Relaxed crystal structures

KTl3Se2 (C2/m), relaxed in HSE06:
{"group": "C2/m", "cell": {"a": 18.112, "b": 4.309, "c": 10.988, "beta": 105.03}, "sites": [["K", "4i", 0.0924, 0, 0.1226], ["Tl", "4i", 0.0523, 0, 0.6699], ["Tl", "4i", 0.285, 0, 0.1211], ["Tl", "4i", 0.3413, 0, 0.4965], ["Se", "4i", 0.2411, 0, 0.6874], ["Se", "4i", 0.4455, 0, 0.141]]}
